Relaxed surfaces of Sc2NaS3 (P-3m1)

Miller indices refer to the conventional cell with roughly a = 3.7 Å, c = 9.6 Å. A slab's termination, or an adsorbate's site, needn't be the most stable one. Unless it was free, the lattice is the bulk crystal's, which may come from another functional.

A (10-12) slab (5 Na, 15 S and 10 Sc atoms), relaxed in r2SCAN:
30
Lattice="3.7192 0 0 0 11.5788 0 0 0 25.8893" pbc="T T F"
S 1.86 5.778 7.343
S 1.86 2.238 7.548
Na 0 7.985 7.509
S 1.86 10.235 7.634
Sc 0 4.142 7.755
Sc 0 0.389 7.875
S 0 4.073 10.203
Na 1.86 6.244 10.208
Sc 1.86 2.253 10.26
Sc 1.86 10.155 10.251
S 0 0.421 10.357
S 0 8.375 10.356
Sc 0 0.516 12.95
S 1.86 2.274 12.856
Na 0 4.411 12.945
Sc 0 8.306 12.939
S 1.86 10.2 12.945
S 1.86 6.548 13.033
S 0 0.447 15.533
S 0 8.4 15.533
Sc 1.86 6.569 15.629
Sc 1.86 10.245 15.638
Na 1.86 2.577 15.681
S 0 4.748 15.686
Sc 0 8.433 18.015
Sc 0 4.68 18.135
S 1.86 6.583 18.341
S 1.86 10.166 18.256
Na 0 0.836 18.38
S 1.86 3.044 18.546

A (0001) slab (4 Na, 12 S and 8 Sc atoms), relaxed in r2SCAN:
24
Lattice="3.7192 0 0 0 6.4419 0 0 0 34.1426" pbc="T T F"
Na 0 6.437 7.791
S 1.86 1.087 9.304
S 0 4.282 9.315
Sc 0 2.172 10.714
Sc 1.86 5.338 10.71
S 0 0.004 12.256
S 1.86 3.216 12.264
Sc 1.86 1.076 13.806
Sc 0 4.294 13.79
S 0 2.147 15.214
S 1.86 5.368 15.213
Na 1.86 3.226 17.073
Na 0 6.437 17.07
S 1.86 1.074 18.928
S 0 4.295 18.93
Sc 0 2.145 20.337
Sc 1.86 5.369 20.352
S 0 0.005 21.878
S 1.86 3.217 21.886
Sc 1.86 1.049 23.428
Sc 0 4.325 23.433
S 0 2.134 24.839
S 1.86 5.381 24.828
Na 1.86 3.226 26.351

A (10-13) slab (10 Na, 30 S and 20 Sc atoms), relaxed in r2SCAN:
60
Lattice="7.4385 0 0 1.8596 13.636 0 0 0 26.2632" pbc="T T F"
Na 7.438 0.439 7.519
S 1.863 2.282 7.953
S 5.575 2.281 7.953
Sc 3.72 3.885 8.534
Sc 7.438 3.904 8.542
S 1.862 5.758 8.582
S 5.577 5.758 8.583
S 5.579 9.238 9.037
S 1.859 9.252 9.028
Sc 3.717 7.554 9.156
Sc 7.44 7.551 9.156
Na 3.752 11.301 9.699
Na 7.406 11.302 9.699
S 1.86 13.437 10.181
S 5.579 13.456 10.218
Sc 1.881 1.592 10.471
Sc 5.557 1.592 10.471
S 3.719 3.393 10.966
S 7.438 3.383 10.968
Sc 1.863 5.213 11.24
Sc 5.576 5.213 11.239
S 3.718 7.006 11.549
S 7.44 7.005 11.548
Na 1.859 9.113 11.919
Na 5.579 9.106 11.926
S 3.72 11.152 12.483
S 7.438 11.152 12.483
Sc 1.86 12.902 12.746
Sc 5.579 12.903 12.725
S 1.86 1.112 13.132
S 5.579 1.112 13.132
Sc 3.719 2.958 13.518
Sc 7.438 2.957 13.538
S 1.859 4.708 13.781
S 5.58 4.708 13.78
Na 3.72 6.746 14.345
Na 7.438 6.754 14.337
S 1.861 8.853 14.714
S 5.578 8.855 14.715
Sc 3.716 10.647 15.024
Sc 7.442 10.647 15.024
S 1.86 12.467 15.297
S 5.579 12.477 15.295
Sc 1.838 0.632 15.792
Sc 5.6 0.631 15.792
S 7.439 2.404 16.045
S 3.719 2.423 16.082
Na 1.827 4.559 16.564
Na 5.611 4.558 16.564
Sc 1.862 8.306 17.107
Sc 5.577 8.309 17.107
S 3.72 6.608 17.235
S 7.438 6.622 17.226
S 3.717 10.102 17.681
S 7.441 10.102 17.68
Sc 1.859 11.975 17.729
Sc 5.579 11.956 17.721
S 3.716 13.578 18.31
S 7.442 13.579 18.311
Na 3.719 1.785 18.745

A (10-11) slab (10 Na, 30 S and 20 Sc atoms), relaxed in r2SCAN:
60
Lattice="7.4385 0 0 1.8596 10.1461 0 0 0 30.1718" pbc="T T F"
Na 1.86 9.754 7.456
S 3.706 7.837 7.769
S 7.451 7.839 7.772
Sc 1.859 6.415 8.628
Sc 5.579 6.462 8.609
S 3.727 4.55 8.936
S 7.431 4.547 8.935
Sc 1.871 2.896 9.749
Sc 5.568 2.893 9.749
S 7.439 1.135 9.871
S 3.719 1.173 9.969
Na 3.764 9.159 10.368
Na 7.394 9.16 10.368
S 1.859 7.057 11.001
S 5.579 7.05 10.996
Sc 3.715 5.31 11.542
Sc 7.442 5.312 11.541
S 1.858 3.573 12.127
S 5.58 3.574 12.127
Sc 3.718 1.765 12.512
Sc 7.44 1.772 12.495
S 1.857 0.077 13.066
S 5.581 0.077 13.065
Na 1.861 8.131 13.557
Na 5.578 8.13 13.559
S 3.72 6.018 14.03
S 7.438 6.017 14.027
Sc 1.859 4.346 14.596
Sc 5.579 4.347 14.6
S 3.719 2.52 15.088
S 7.438 2.514 15.083
Sc 1.86 0.687 15.576
Sc 5.579 0.686 15.572
S 1.859 9.161 16.141
S 5.58 9.163 16.145
Na 3.718 7.048 16.614
Na 7.44 7.05 16.612
S 1.862 4.957 17.106
S 5.577 4.957 17.107
Sc 3.718 3.262 17.677
Sc 7.44 3.269 17.659
S 1.861 1.461 18.044
S 5.578 1.459 18.045
Sc 1.864 9.87 18.63
Sc 5.575 9.868 18.631
S 3.72 8.123 19.171
S 7.438 8.129 19.176
Na 1.815 6.021 19.804
Na 5.623 6.02 19.803
S 7.439 3.86 20.203
S 3.719 3.898 20.301
Sc 1.849 2.137 20.422
Sc 5.59 2.141 20.423
S 3.727 0.487 21.237
S 7.431 0.484 21.236
Sc 3.72 8.765 21.543
Sc 7.439 8.718 21.563
S 1.873 7.343 22.403
S 5.566 7.341 22.4
Na 3.719 5.426 22.716
